Relaxed structures from a DFT study of these cases:
- the reaction [C2H3O2]H* + Ru(EtCp)2 → [C2H3O2]Ru(EtCp)* + EtCpH (Ru(EtCp)2 = bis(ethylcyclopentadienyl)ruthenium) at a full inhibitor layer of acetic acid (bound by AcOH + OH* → C2H3O2* + H2O; 3.9 per nm²), less one molecule per cell, on amorphous Ta2O5 with 4.7 OH per nm²
- bis(ethylcyclopentadienyl)ruthenium adsorbed on a full inhibitor layer of acetic acid (bound by AcOH + OH* → C2H3O2* + H2O; 3.9 per nm²), less one molecule per cell, on amorphous Ta2O5 with 4.7 OH per nm²
- the reaction O-H* + Ru(EtCp)2 → O-Ru(EtCp)* + EtCpH (Ru(EtCp)2 = bis(ethylcyclopentadienyl)ruthenium) at a full inhibitor layer of acetic acid (bound by AcOH + OH* → C2H3O2* + H2O; 3.9 per nm²), less one molecule per cell, on amorphous Ta2O5 with 4.7 OH per nm²
- the reaction [C2H3O2]H* + Ru(EtCp)2 → [C2H3O2]Ru(EtCp)* + EtCpH (Ru(EtCp)2 = bis(ethylcyclopentadienyl)ruthenium) at a full inhibitor layer of acetic acid (bound by AcOH + OH* → C2H3O2* + H2O; 3.9 per nm²) on amorphous Ta2O5 with 4.7 OH per nm²
- bis(ethylcyclopentadienyl)ruthenium adsorbed on a full inhibitor layer of acetic acid (bound by AcOH + OH* → C2H3O2* + H2O; 3.9 per nm²) on amorphous Ta2O5 with 4.7 OH per nm²

They can include metastable forms and reference structures, such as a clean host or a free molecule. Learned potentials proposed many of the starting structures, and made any amorphous part.

A slab (C24H40O71RuTa24), relaxed in r2SCAN+rVV10 with the first 49 atoms held:
160
Lattice="11.1278 0 0 -0.443 11.4116 0 0 0 30" pbc="T T F"
H 3.724 9.519 6
H 2.882 7.387 6.176
O 2.842 9.295 6.318
O 2.924 6.495 6.567
H 0.595 9.244 6.573
H 1.854 0.684 7.546
O 0.745 9.534 7.479
H 6.773 5.905 7.679
O 9.882 7.999 7.74
O 7.698 6.181 7.752
O 4.599 10.291 7.785
O 2.536 0.328 8.125
O 4.84 5.154 8.054
Ta 2.679 9.712 8.248
Ta 3.183 6.081 8.387
O 7.596 0.341 8.471
O 9.711 10.951 8.577
H 5.228 4.593 8.747
O 1.61 5.16 8.701
O 10.525 2.332 8.774
O 10.202 5.142 8.752
Ta 9.133 6.652 8.841
O 3.209 7.957 8.753
Ta 5.841 0.005 9.033
O 1.934 2.64 8.963
Ta 10.502 9.309 9.037
O 4.866 1.625 9.154
Ta 9.224 1.087 9.33
Ta 0.371 3.85 9.551
O 7.918 2.576 9.663
O 1.227 9.525 9.707
Ta 3.028 1.444 9.814
O 8.508 8.423 9.819
O 3.427 10.754 9.916
O -0.254 7.551 10.129
O 3.652 5.793 10.381
O 8.093 5.995 10.474
O 5.946 4.169 10.618
O 5.814 10.594 10.649
Ta 7.89 4.029 10.814
O 9.86 3.814 10.904
O 9.649 0.663 11.041
O 5.704 8.032 10.97
O 10.435 9.963 11.014
O 1.763 1.004 11.234
O 3.557 2.826 11.165
O 1.224 3.877 11.188
Ta 7.494 7.897 11.373
O 2.809 8.551 11.393
Ta 4.337 4.614 11.555
Ta 0.839 8.46 11.565
Ta 4.323 9.632 11.63
Ta 0.266 0.025 12.186
O 7.658 9.487 12.401
O -0.068 2.036 12.525
O 8 3.556 12.579
O 1.168 6.876 12.586
O 3.656 11.109 12.597
Ta 1.955 2.715 12.715
O 1.01 9.977 12.697
O 2.906 4.648 12.934
O 5.394 5.456 12.917
Ta 10.059 3.596 12.962
O 9.978 5.475 12.952
O 10 8.281 13.003
O 7.664 6.877 13.064
O 4.956 8.986 13.353
O 1.641 0.893 13.659
O 3.566 2.339 13.717
O 0.777 3.923 13.805
O 9.931 11.055 13.76
Ta 8.681 9.705 13.966
Ta 1.817 5.83 14.103
Ta 3.45 0.478 14.303
Ta 9.705 6.833 14.266
Ta 6.545 5.858 14.351
O 3.076 7.162 14.448
O 9.344 3.069 14.65
O 5.353 0.718 14.906
O 2.977 9.974 14.893
O 7.54 10.835 14.979
O 0.205 6.507 15.067
Ta 4.208 8.6 15.051
O 6.412 4.108 15.187
O 8.385 5.63 15.19
O 5.676 7.095 15.332
O 8.852 8.347 15.253
O 2.387 4.952 15.751
Ta 8.049 3.528 15.938
H 0.26 0.336 15.974
Ta 6.586 0.081 16.084
O 2.822 0.802 16.129
O 5.394 9.725 16.208
O 7.575 1.821 16.404
H 3.929 3.143 16.681
C 2.097 0.126 17.027
C 0.641 0.499 16.986
C 2.488 4.692 17.05
O 3.433 7.97 16.977
H 0.529 1.57 17.18
O 9.693 3.99 17.213
H 4.584 4.63 17.346
C 3.738 3.939 17.4
O 5.347 0.821 17.729
H 5.255 9.154 17.663
H -0.369 11.331 17.713
O 7.677 4.494 17.809
O 2.14 10.723 17.779
O 1.655 5.053 17.854
C 8.934 4.558 18.065
C 3.721 8.207 18.166
O 6.715 11.119 18.168
H 3.668 3.535 18.408
O 4.817 8.818 18.511
C 6.125 0.332 18.599
H -0.054 8.598 18.557
H 2.231 6.949 18.976
H 9.315 6.354 19.059
H 8.741 9.867 19.069
C 9.466 5.284 19.23
H 10.218 2.227 19.331
H 10.531 5.092 19.339
C 2.82 7.817 19.266
H 2.147 8.667 19.431
C 10.542 8.595 19.498
H 9.21 0.804 19.593
H 1.099 0.951 19.555
C 9.312 9.272 19.768
C 9.475 1.783 19.997
H 8.584 2.416 19.966
C 5.845 0.456 20.051
H 8.906 5.024 20.128
H 4.964 1.069 20.218
H 3.381 7.645 20.184
H 6.302 8.424 20.539
H 5.241 10.865 20.455
C 1.089 0.55 20.555
H 6.713 0.879 20.557
H 2.526 10.763 20.587
C -0.195 7.908 20.69
H 0.677 7.286 20.813
C 8.943 9.019 21.129
Ru -0.259 10.046 21.1
C 1.648 11.111 21.109
C 10.008 1.662 21.42
H 7.442 10.477 21.441
C 0.081 0.777 21.546
C 6.53 8.524 21.601
C 9.946 8.165 21.689
H 10.268 2.661 21.795
C 7.702 9.484 21.816
H 6.768 7.532 21.989
H 9.225 1.283 22.086
H 5.631 8.878 22.112
C 1.27 10.804 22.452
C 0.475 0.057 22.719
H 9.953 7.788 22.702
H 7.903 9.595 22.886
H 1.819 10.183 23.143
H 11.053 0.026 23.648

A slab (C24H40O71RuTa24), relaxed in r2SCAN+rVV10 with the first 49 atoms held:
160
Lattice="11.1278 0 0 -0.443 11.4116 0 0 0 30" pbc="T T F"
H 3.724 9.519 6
H 2.882 7.387 6.176
O 2.842 9.295 6.318
O 2.924 6.495 6.567
H 0.595 9.244 6.573
H 1.854 0.684 7.546
O 0.745 9.534 7.479
H 6.773 5.905 7.679
O 9.882 7.999 7.74
O 7.698 6.181 7.752
O 4.599 10.291 7.785
O 2.536 0.328 8.125
O 4.84 5.154 8.054
Ta 2.679 9.712 8.248
Ta 3.183 6.081 8.387
O 7.596 0.341 8.471
O 9.711 10.951 8.577
H 5.228 4.593 8.747
O 1.61 5.16 8.701
O 10.525 2.332 8.774
O 10.202 5.142 8.752
Ta 9.133 6.652 8.841
O 3.209 7.957 8.753
Ta 5.841 0.005 9.033
O 1.934 2.64 8.963
Ta 10.502 9.309 9.037
O 4.866 1.625 9.154
Ta 9.224 1.087 9.33
Ta 0.371 3.85 9.551
O 7.918 2.576 9.663
O 1.227 9.525 9.707
Ta 3.028 1.444 9.814
O 8.508 8.423 9.819
O 3.427 10.754 9.916
O -0.254 7.551 10.129
O 3.652 5.793 10.381
O 8.093 5.995 10.474
O 5.946 4.169 10.618
O 5.814 10.594 10.649
Ta 7.89 4.029 10.814
O 9.86 3.814 10.904
O 9.649 0.663 11.041
O 5.704 8.032 10.97
O 10.435 9.963 11.014
O 1.763 1.004 11.234
O 3.557 2.826 11.165
O 1.224 3.877 11.188
Ta 7.494 7.897 11.373
O 2.809 8.551 11.393
Ta 4.334 4.616 11.553
Ta 0.837 8.464 11.571
Ta 4.324 9.625 11.639
Ta 0.255 0.03 12.184
O 7.675 9.476 12.405
O -0.07 2.046 12.512
O 8.005 3.566 12.583
O 1.185 6.879 12.597
O 3.66 11.077 12.645
Ta 1.966 2.703 12.712
O 1.011 9.983 12.697
O 2.914 4.631 12.944
O 5.388 5.489 12.891
Ta 10.063 3.605 12.959
O 9.989 5.482 12.965
O 10.019 8.29 13.031
O 7.684 6.868 13.057
O 4.958 8.937 13.354
O 1.613 0.893 13.65
O 3.564 2.288 13.712
O 9.901 11.087 13.734
O 0.778 3.912 13.81
Ta 8.681 9.721 13.978
Ta 1.808 5.817 14.109
Ta 3.388 0.43 14.346
Ta 6.561 5.838 14.322
Ta 9.701 6.843 14.283
O 3.068 7.132 14.506
O 9.349 3.076 14.664
O 7.472 10.877 14.885
O 3.032 9.938 14.95
O 6.406 4.061 15.091
O 0.2 6.494 15.079
Ta 4.242 8.554 15.062
O 5.185 0.72 15.174
O 8.381 5.612 15.195
O 5.703 7.048 15.341
O 8.816 8.349 15.254
O 2.379 4.898 15.741
H 0.316 2.325 15.884
Ta 8.012 3.515 15.913
Ta 6.599 0.04 16.12
O 2.522 0.766 16.091
O 5.467 9.66 16.19
O 0.322 10.793 16.256
C 1.233 0.49 16.369
O 7.517 1.818 16.413
H 4.007 3.099 16.479
C 0.451 1.7 16.771
C 2.546 4.582 17.015
O 3.636 7.857 17.062
H 10.602 1.411 17.155
C 3.813 3.817 17.275
H 4.648 4.525 17.277
O 9.454 3.999 17.385
H 0.987 2.314 17.496
H 5.688 8.779 17.483
O 7.384 4.536 17.719
H 0.881 7.914 17.811
H 10.013 9.713 17.805
O 1.756 4.905 17.878
O 7.214 10.909 17.989
O 5.68 0.398 18.05
C 8.589 4.573 18.134
C 4.242 7.784 18.148
H 3.766 3.32 18.242
O 5.438 8.276 18.325
C 0.213 8.123 18.635
C 10.272 9.067 18.628
C 6.233 11.324 18.683
H 1.624 0.817 18.983
H 3.054 6.276 19.04
H 9.022 6.342 19.143
H 3.2 10.495 19.182
C 3.62 7.161 19.334
C 8.974 5.273 19.372
H 9.928 0.706 19.619
H 10.836 2.217 19.595
H 9.958 4.955 19.704
H 2.89 7.881 19.729
C 1.841 0.214 19.849
C 0.236 7.495 19.919
C 9.637 9.017 19.907
C 2.472 10.692 19.955
H 8.212 5.13 20.137
H 4.363 6.939 20.095
C 10.251 1.552 20.233
H 0.91 6.706 20.218
Ru 0.575 9.63 20.19
H 8.786 9.61 20.212
C 6.225 11.213 20.165
H 6.111 10.156 20.419
H 7.624 0.137 20.565
H 5.841 0.364 20.59
H 9.367 2.106 20.558
C 10.312 8.048 20.721
C 1.104 0.211 21.077
C 2.414 10.108 21.261
C 11.062 1.075 21.433
H 3.097 9.375 21.665
C 1.301 10.682 21.949
H 0.297 1.949 21.99
H 9.144 6.85 22.031
H 10.42 0.521 22.125
C 9.914 7.63 22.102
H 0.379 6.211 22.518
H 9.437 8.48 22.599
C -0.059 7.113 22.951
H 0.73 7.865 23.016
H 0.992 10.458 22.96
H 10.735 6.867 23.96

A slab (C24H40O71RuTa24), relaxed in r2SCAN+rVV10 with the first 49 atoms held:
160
Lattice="11.1278 0 0 -0.443 11.4116 0 0 0 30" pbc="T T F"
H 3.724 9.519 6
H 2.882 7.387 6.176
O 2.842 9.295 6.318
O 2.924 6.495 6.567
H 0.595 9.244 6.573
H 1.854 0.684 7.546
O 0.745 9.534 7.479
H 6.773 5.905 7.679
O 9.882 7.999 7.74
O 7.698 6.181 7.752
O 4.599 10.291 7.785
O 2.536 0.328 8.125
O 4.84 5.154 8.054
Ta 2.679 9.712 8.248
Ta 3.183 6.081 8.387
O 7.596 0.341 8.471
O 9.711 10.951 8.577
H 5.228 4.593 8.747
O 1.61 5.16 8.701
O 10.525 2.332 8.774
O 10.202 5.142 8.752
Ta 9.133 6.652 8.841
O 3.209 7.957 8.753
Ta 5.841 0.005 9.033
O 1.934 2.64 8.963
Ta 10.502 9.309 9.037
O 4.866 1.625 9.154
Ta 9.224 1.087 9.33
Ta 0.371 3.85 9.551
O 7.918 2.576 9.663
O 1.227 9.525 9.707
Ta 3.028 1.444 9.814
O 8.508 8.423 9.819
O 3.427 10.754 9.916
O -0.254 7.551 10.129
O 3.652 5.793 10.381
O 8.093 5.995 10.474
O 5.946 4.169 10.618
O 5.814 10.594 10.649
Ta 7.89 4.029 10.814
O 9.86 3.814 10.904
O 9.649 0.663 11.041
O 5.704 8.032 10.97
O 10.435 9.963 11.014
O 1.763 1.004 11.234
O 3.557 2.826 11.165
O 1.224 3.877 11.188
Ta 7.494 7.897 11.373
O 2.809 8.551 11.393
Ta 4.335 4.617 11.553
Ta 0.835 8.463 11.575
Ta 4.323 9.621 11.643
Ta 0.25 0.032 12.182
O 7.679 9.471 12.411
O -0.069 2.05 12.503
O 8.008 3.577 12.585
O 1.197 6.878 12.601
Ta 1.966 2.698 12.712
O 1.01 9.985 12.698
O 3.645 11.065 12.655
O 2.921 4.625 12.947
O 5.391 5.496 12.887
Ta 10.072 3.612 12.954
O 10.004 5.489 12.958
O 7.7 6.864 13.049
O 10.033 8.294 13.032
O 4.958 8.936 13.363
O 1.598 0.891 13.647
O 3.552 2.271 13.725
O 9.885 11.1 13.724
O 0.783 3.911 13.811
Ta 8.68 9.724 13.985
Ta 1.815 5.813 14.115
Ta 6.575 5.838 14.31
Ta 9.714 6.846 14.28
Ta 3.36 0.406 14.352
O 3.079 7.125 14.514
O 9.363 3.078 14.657
O 7.452 10.865 14.879
O 3.031 9.919 14.967
O 6.415 4.065 15.083
O 0.21 6.493 15.083
Ta 4.252 8.543 15.075
O 5.15 0.715 15.189
O 8.394 5.608 15.187
O 5.736 7.063 15.327
O 8.822 8.343 15.252
O 2.394 4.886 15.737
H 0.121 2.169 15.939
Ta 8.024 3.519 15.901
Ta 6.584 0.047 16.115
O 2.453 0.713 16.088
H 4.123 3.116 16.139
O 5.446 9.673 16.219
O 0.273 10.705 16.156
C 1.169 0.398 16.348
O 7.527 1.819 16.377
C 0.36 1.565 16.82
C 2.594 4.399 16.949
C 3.856 3.594 17.078
O 3.715 7.76 17.069
H 10.558 1.226 17.273
H 4.669 4.281 17.337
H 0.478 8.426 17.26
O 9.463 3.987 17.381
H 0.912 2.217 17.496
H 5.739 8.757 17.48
O 7.394 4.529 17.719
H 3.759 2.86 17.877
O 1.838 4.622 17.875
O 7.254 10.915 17.959
O 5.76 0.481 18.054
C 8.599 4.555 18.136
C 4.388 7.615 18.108
H 9.719 10.09 18.188
O 5.552 8.175 18.283
C 0.054 8.404 18.252
H 3.351 10.373 18.609
C 10.186 9.296 18.749
C 6.325 11.405 18.671
H 1.886 0.81 18.867
H 3.43 5.89 18.894
H 9.088 6.297 19.172
H 1.092 6.679 19.202
C 3.888 6.813 19.247
C 0.407 7.506 19.303
C 8.989 5.228 19.387
C 2.769 10.545 19.501
C 2.193 0.123 19.637
H 9.954 4.865 19.731
H 3.084 7.394 19.713
H 0.072 2.129 19.817
Ru 0.872 9.555 19.938
H 10.236 0.663 20.006
H 4.678 6.624 19.968
H 8.211 5.108 20.14
C 9.927 8.949 20.112
C 6.836 0.028 20.153
H 7.178 1.022 20.453
C 10.772 7.844 20.472
H 7.102 10.701 20.519
C 10.719 1.478 20.55
H 5.399 11.286 20.572
H 9.228 9.438 20.776
C 2.876 9.857 20.752
C 1.648 0.046 20.959
H 3.578 9.073 20.995
H 9.949 2.065 21.057
H 1.241 5.706 21.376
C 0.598 0.932 21.556
C 1.911 10.417 21.646
H 9.986 6.37 21.79
C 10.779 7.13 21.788
H 1.095 1.773 22.058
C 0.981 6.464 22.118
H 1.781 7.208 22.13
H 0.079 0.373 22.34
H 10.512 7.843 22.574
H 1.74 10.113 22.67
H 0.945 5.976 23.093

A slab (C10H22O71Ta24), relaxed in r2SCAN+rVV10 with the first 49 atoms held:
127
Lattice="11.1278 0 0 -0.443 11.4116 0 0 0 27.5" pbc="T T F"
H 3.724 9.519 6
H 2.882 7.387 6.176
O 2.842 9.295 6.318
O 2.924 6.495 6.567
H 0.595 9.244 6.573
H 1.854 0.684 7.546
O 0.745 9.534 7.479
H 6.773 5.905 7.679
O 9.882 7.999 7.74
O 7.698 6.181 7.752
O 4.599 10.291 7.785
O 2.536 0.328 8.125
O 4.84 5.154 8.054
Ta 2.679 9.712 8.248
Ta 3.183 6.081 8.387
O 7.596 0.341 8.471
O 9.711 10.951 8.577
H 5.228 4.593 8.747
O 1.61 5.16 8.701
O 10.525 2.332 8.774
O 10.202 5.142 8.752
Ta 9.133 6.652 8.841
O 3.209 7.957 8.753
Ta 5.841 0.005 9.033
O 1.934 2.64 8.963
Ta 10.502 9.309 9.037
O 4.866 1.625 9.154
Ta 9.224 1.087 9.33
Ta 0.371 3.85 9.551
O 7.918 2.576 9.663
O 1.227 9.525 9.707
Ta 3.028 1.444 9.814
O 8.508 8.423 9.819
O 3.427 10.754 9.916
O -0.254 7.551 10.129
O 3.652 5.793 10.381
O 8.093 5.995 10.474
O 5.946 4.169 10.618
O 5.814 10.594 10.649
Ta 7.89 4.029 10.814
O 9.86 3.814 10.904
O 9.649 0.663 11.041
O 5.704 8.032 10.97
O 10.435 9.963 11.014
O 1.763 1.004 11.234
O 3.557 2.826 11.165
O 1.224 3.877 11.188
Ta 7.494 7.897 11.373
O 2.809 8.551 11.393
Ta 4.337 4.613 11.554
Ta 0.839 8.46 11.563
Ta 4.321 9.637 11.632
Ta 0.265 0.023 12.189
O 7.663 9.487 12.396
O -0.065 2.034 12.522
O 8 3.561 12.578
O 1.167 6.873 12.581
O 3.664 11.112 12.605
Ta 1.958 2.712 12.716
O 1.01 9.977 12.698
O 2.905 4.644 12.932
O 5.395 5.448 12.922
O 9.982 5.471 12.949
Ta 10.061 3.593 12.958
O 10.002 8.28 13
O 7.663 6.878 13.068
O 4.958 8.988 13.357
O 1.639 0.893 13.667
O 3.572 2.332 13.707
O 0.776 3.919 13.808
O 9.927 11.057 13.763
Ta 8.684 9.701 13.964
Ta 1.816 5.83 14.097
Ta 3.443 0.475 14.319
Ta 9.707 6.83 14.261
Ta 6.548 5.853 14.352
O 3.08 7.158 14.429
O 9.334 3.04 14.635
O 2.978 9.975 14.895
O 5.329 0.716 14.971
Ta 4.206 8.594 15.048
O 7.517 10.815 14.965
O 0.206 6.501 15.067
O 6.421 4.101 15.188
O 8.392 5.623 15.186
O 5.668 7.083 15.336
O 8.856 8.343 15.25
O 2.403 4.953 15.743
Ta 8.055 3.509 15.931
Ta 6.59 0.047 16.105
O 2.819 0.844 16.133
H 0.217 0.948 16.134
O 5.373 9.701 16.239
O 7.558 1.814 16.412
H 4.062 3.208 16.489
O 3.337 7.984 16.942
C 2.548 4.641 17.021
C 2.022 0.311 17.065
C 0.682 0.986 17.123
O 9.752 3.962 17.158
C 3.811 3.881 17.307
H 0.811 2.045 17.362
H 4.627 4.605 17.395
H 5.104 9.163 17.728
O 7.763 4.524 17.795
O 1.929 10.806 17.772
H 0.042 0.51 17.863
O 5.492 0.673 17.879
O 1.742 4.965 17.87
C 9.03 4.597 17.99
C 3.517 8.273 18.139
O 6.931 11.025 18.116
H 3.724 3.336 18.244
O 4.596 8.875 18.551
C 6.375 0.191 18.657
H 9.606 6.457 18.715
H 2.046 6.98 18.918
C 9.622 5.42 19.064
H 1.74 8.72 19.087
H 10.658 5.131 19.226
C 2.502 7.939 19.161
H 9.019 5.364 19.968
C 6.229 0.265 20.133
H 2.931 7.948 20.159
H 5.62 1.121 20.411
H 5.27 10.768 20.453
H 7.204 0.293 20.612

A slab (C10H22O71Ta24), relaxed in r2SCAN+rVV10 with the first 49 atoms held:
127
Lattice="11.1278 0 0 -0.443 11.4116 0 0 0 27.5" pbc="T T F"
H 3.724 9.519 6
H 2.882 7.387 6.176
O 2.842 9.295 6.318
O 2.924 6.495 6.567
H 0.595 9.244 6.573
H 1.854 0.684 7.546
O 0.745 9.534 7.479
H 6.773 5.905 7.679
O 9.882 7.999 7.74
O 7.698 6.181 7.752
O 4.599 10.291 7.785
O 2.536 0.328 8.125
O 4.84 5.154 8.054
Ta 2.679 9.712 8.248
Ta 3.183 6.081 8.387
O 7.596 0.341 8.471
O 9.711 10.951 8.577
H 5.228 4.593 8.747
O 1.61 5.16 8.701
O 10.525 2.332 8.774
O 10.202 5.142 8.752
Ta 9.133 6.652 8.841
O 3.209 7.957 8.753
Ta 5.841 0.005 9.033
O 1.934 2.64 8.963
Ta 10.502 9.309 9.037
O 4.866 1.625 9.154
Ta 9.224 1.087 9.33
Ta 0.371 3.85 9.551
O 7.918 2.576 9.663
O 1.227 9.525 9.707
Ta 3.028 1.444 9.814
O 8.508 8.423 9.819
O 3.427 10.754 9.916
O -0.254 7.551 10.129
O 3.652 5.793 10.381
O 8.093 5.995 10.474
O 5.946 4.169 10.618
O 5.814 10.594 10.649
Ta 7.89 4.029 10.814
O 9.86 3.814 10.904
O 9.649 0.663 11.041
O 5.704 8.032 10.97
O 10.435 9.963 11.014
O 1.763 1.004 11.234
O 3.557 2.826 11.165
O 1.224 3.877 11.188
Ta 7.494 7.897 11.373
O 2.809 8.551 11.393
Ta 4.338 4.616 11.556
Ta 0.801 8.466 11.555
Ta 4.343 9.583 11.613
Ta 0.275 0.021 12.213
O 7.686 9.495 12.355
O 1.198 6.815 12.491
O 3.751 11.161 12.534
O -0.057 2.034 12.557
O 8 3.521 12.571
Ta 1.955 2.727 12.728
O 1.003 9.976 12.719
O 2.907 4.66 12.94
O 5.398 5.492 12.895
O 10.09 8.187 12.857
Ta 10.032 3.577 12.982
O 9.952 5.443 12.98
O 7.656 6.895 13.058
O 4.889 8.963 13.371
O 1.709 0.917 13.682
O 3.608 2.399 13.694
O 0.774 3.937 13.824
O 9.868 11.094 13.761
Ta 1.771 5.868 14.023
Ta 8.47 9.907 14.008
Ta 3.615 0.518 14.191
Ta 9.661 6.912 14.18
Ta 6.524 5.892 14.356
O 3.031 7.171 14.415
O 9.301 3.052 14.68
O 7.19 10.976 14.737
O 3.019 10.077 14.865
O 5.364 0.753 14.958
O 0.176 6.591 14.99
O 6.389 4.104 15.089
O 8.78 8.451 15.136
Ta 4.164 8.619 15.104
O 8.34 5.68 15.183
O 5.589 7.083 15.358
H 0.796 9.317 15.485
O 2.348 5.032 15.813
Ta 7.977 3.523 15.928
O 2.973 0.961 16.179
H 4.235 3.386 16.195
Ta 6.491 0.031 16.303
O 5.34 9.688 16.262
O 7.408 1.884 16.501
C 0.834 9.368 16.576
O 2.926 8.166 16.806
H 1.269 10.34 16.8
C 2.857 4.844 16.97
H -0.17 9.278 16.982
C 4.102 4.031 17.059
H 4.931 4.743 17.088
C 1.695 8.257 17.078
O 8.056 10.733 17.073
C 3.575 0.922 17.29
O 9.532 4.052 17.295
O 4.789 0.629 17.469
O 7.499 4.667 17.71
O 1.113 7.388 17.811
H 1.695 6.451 17.905
H 4.135 3.485 17.999
C 8.734 4.746 18.01
O 2.39 5.337 18.02
H 1.981 1.947 18.284
C 7.661 10.833 18.269
O 6.483 11.277 18.443
C 2.754 1.215 18.511
H 9.655 6.526 18.582
H 2.259 0.285 18.807
C 9.243 5.64 19.074
H 9.539 10.278 19.111
H 3.385 1.539 19.335
C 8.51 10.435 19.424
H 10.065 5.164 19.605
H 8.444 5.936 19.748
H 8.113 9.508 19.84
H 8.451 11.193 20.204

A slab (C24H40O71RuTa24), relaxed in r2SCAN+rVV10 with the first 49 atoms held:
160
Lattice="11.1278 0 0 -0.443 11.4116 0 0 0 30" pbc="T T F"
H 3.724 9.519 6
H 2.882 7.387 6.176
O 2.842 9.295 6.318
O 2.924 6.495 6.567
H 0.595 9.244 6.573
H 1.854 0.684 7.546
O 0.745 9.534 7.479
H 6.773 5.905 7.679
O 9.882 7.999 7.74
O 7.698 6.181 7.752
O 4.599 10.291 7.785
O 2.536 0.328 8.125
O 4.84 5.154 8.054
Ta 2.679 9.712 8.248
Ta 3.183 6.081 8.387
O 7.596 0.341 8.471
O 9.711 10.951 8.577
H 5.228 4.593 8.747
O 1.61 5.16 8.701
O 10.525 2.332 8.774
O 10.202 5.142 8.752
Ta 9.133 6.652 8.841
O 3.209 7.957 8.753
Ta 5.841 0.005 9.033
O 1.934 2.64 8.963
Ta 10.502 9.309 9.037
O 4.866 1.625 9.154
Ta 9.224 1.087 9.33
Ta 0.371 3.85 9.551
O 7.918 2.576 9.663
O 1.227 9.525 9.707
Ta 3.028 1.444 9.814
O 8.508 8.423 9.819
O 3.427 10.754 9.916
O -0.254 7.551 10.129
O 3.652 5.793 10.381
O 8.093 5.995 10.474
O 5.946 4.169 10.618
O 5.814 10.594 10.649
Ta 7.89 4.029 10.814
O 9.86 3.814 10.904
O 9.649 0.663 11.041
O 5.704 8.032 10.97
O 10.435 9.963 11.014
O 1.763 1.004 11.234
O 3.557 2.826 11.165
O 1.224 3.877 11.188
Ta 7.494 7.897 11.373
O 2.809 8.551 11.393
Ta 4.334 4.617 11.557
Ta 0.797 8.448 11.568
Ta 4.342 9.575 11.61
Ta 0.277 0.012 12.206
O 7.692 9.494 12.36
O 1.213 6.821 12.513
O -0.058 2.03 12.551
O 7.999 3.526 12.573
O 3.728 11.134 12.562
Ta 1.951 2.727 12.728
O 1.012 9.978 12.711
O 10.111 8.176 12.839
O 2.908 4.658 12.947
O 5.393 5.515 12.881
Ta 10.038 3.579 12.975
O 9.949 5.446 12.987
O 7.667 6.893 13.051
O 4.908 8.96 13.364
O 1.69 0.908 13.691
O 3.591 2.375 13.703
O 0.763 3.936 13.808
O 9.873 11.09 13.756
Ta 8.451 9.942 14.013
Ta 1.786 5.863 14.07
Ta 3.567 0.489 14.202
Ta 9.667 6.927 14.168
Ta 6.53 5.886 14.34
O 3.023 7.199 14.469
O 9.306 3.062 14.684
O 7.195 11.07 14.696
O 3.034 10.053 14.947
O 5.328 0.785 14.969
O 0.166 6.606 15.004
O 6.374 4.105 15.067
O 8.763 8.468 15.117
Ta 4.21 8.603 15.107
O 8.339 5.673 15.184
O 5.622 7.073 15.367
O 2.317 4.985 15.758
Ta 7.976 3.555 15.908
O 2.943 0.938 16.198
H 4.232 3.307 16.246
O 5.449 9.707 16.204
Ta 6.486 0.077 16.264
O 7.397 1.924 16.489
H 1.421 9.881 16.522
H 0.722 8.294 16.731
C 2.573 4.473 16.934
H 4.661 4.841 16.943
O 3.375 8.107 16.984
O 8.108 10.813 17.034
C 3.99 3.99 17.062
C 3.538 0.85 17.307
C 1.228 9.105 17.264
O 9.414 4.085 17.373
O 4.75 0.523 17.481
O 7.363 4.708 17.7
O 1.75 4.414 17.831
C 2.516 8.553 17.802
H 5.199 6.562 17.925
H 4.17 3.523 18.029
C 8.58 4.778 18.047
H 0.593 9.48 18.063
C 7.76 11.031 18.222
H 1.904 1.807 18.304
O 6.561 11.408 18.423
C 2.721 1.126 18.535
H 5.009 9.141 18.553
H 9.484 6.554 18.654
H 2.309 0.17 18.877
C 5.282 6.999 18.906
H 6.657 8.665 18.922
H 9.733 10.844 19.006
C 9.052 5.671 19.135
O 2.669 8.525 19.054
C 5.597 8.451 19.148
H 3.35 1.515 19.333
H 0.984 6.197 19.357
C 8.706 10.848 19.364
H 9.846 5.184 19.7
H 8.227 5.982 19.772
H 8.493 9.888 19.843
H 4.457 11.064 19.916
H 2.668 4.306 20.025
H 8.999 0.22 20.106
C 5.539 6.271 20.079
H 5.659 5.199 20.154
C 1.545 6.184 20.28
Ru 3.566 7.09 20.388
H 0.623 8.846 20.363
C 2.462 5.175 20.63
C 5.31 8.503 20.635
C 4.256 10.778 20.948
H 3.25 10.355 20.994
C 5.559 7.215 21.167
H 9.905 7.372 21.248
C 1.547 7.202 21.316
C 0.683 8.415 21.365
C 5.285 9.764 21.435
H 6.282 10.225 21.375
H 4.729 0.271 21.56
C 3.083 5.57 21.859
C 10.408 8.098 21.89
H 9.796 9.001 21.924
H 1.157 9.167 22.003
H 5.706 6.976 22.212
C 2.49 6.804 22.291
H 3.843 5.017 22.391
H 5.115 9.52 22.489
H 10.45 7.678 22.897
H 2.732 7.351 23.191
